Computed properties of Mn3Cr4Fe3CoSi5 (R3m)

Mn3Cr4Fe3CoSi5 was modelled from Mn3Fe8Si5 (Pm-3m; itself a constructed crystal) by replacing 62.5% of the Fe by Cr in an ordered pattern, then replacing 20% of the Cr by Co in an ordered pattern.

We optimised the atoms and lattice with plane-wave r2SCAN in our DFT code, keeping the symmetry. For comparison we relaxed it with the machine-learned potential MACE-MPA-0.

Computing times, on virtual CPUs of a shared AMD EPYC server
Method | k-points | One run
r2SCAN (our DFT code) | 6×6×6 | 2.6 min on 2 CPUs
r2SCAN (VASP) | 6×6×6 | not given
MACE-MPA-0 | n/a | under 1 s on 1 CPU
PBEsol+DMFT (w2dynamics) | 6×6×6 | not given
One run is the wall time to compute the 16-atom cell from scratch, at fixed geometry with those k-points, plus any analysis of its bands, orbitals and charges, which differs between methods. DMFT's k-points and times are for primitive cells, which can have fewer atoms, and one run covers its bands and all the iterations of its loop.

r2SCAN tends to overstate a metal's moments. The formation energy's elemental references include antiferromagnetic fcc Mn. The spins were started parallel, and another order may lie lower.

The crystal is trigonal (R3m). Its primitive cell in POSCAR format:
Mn3Cr4Fe3CoSi5
1.0
4.0393 -2.3321 3.3063
0 4.6642 3.3063
-4.0393 -2.3321 3.3063
Si Mn Co Cr Fe
5 3 1 4 3
Direct
0.9977 0.9977 0.9977
0.5009 0.5009 0.5009
0.5028 0.9985 0.9985
0.9985 0.5028 0.9985
0.9985 0.9985 0.5028
0.0015 0.4993 0.4993
0.4993 0.0015 0.4993
0.4993 0.4993 0.0015
0.2394 0.2394 0.2394
0.7475 0.7475 0.7475
0.7508 0.2506 0.2506
0.2506 0.2506 0.7508
0.2506 0.7508 0.2506
0.2385 0.7619 0.7619
0.7619 0.7619 0.2385
0.7619 0.2385 0.7619

Property | Method and value
Formation energy (eV/atom) | MACE-MPA-0 gives −0.316
Volume per atom (Å³) | MACE-MPA-0 gives 11.24
Bulk modulus (GPa) | MACE-MPA-0 gives 173

r2SCAN in our DFT code has no result, as its electronic state failed the program's own checks. The hybrid HSE06 in our DFT code has no result, as its electronic state failed the program's own checks. Dynamical mean-field theory (PBEsol+DMFT in w2dynamics; U = 7.3 eV and J = 0.88 eV on Co d; U = 4.5 eV and J = 0.7 eV on Cr d; U = 6.6 eV and J = 0.82 eV on Fe d; U = 6 eV and J = 0.76 eV on Mn d) describes the paramagnet at 600 K. Such results depend on U and J. The paramagnet is a metal whose carriers scatter off the localised d electrons of Mn, so no mass enhancement is given. It has unscreened d moments of up to 2.5 μB.

At 0 K, MACE-MPA-0 finds no imaginary vibration at the zone centre.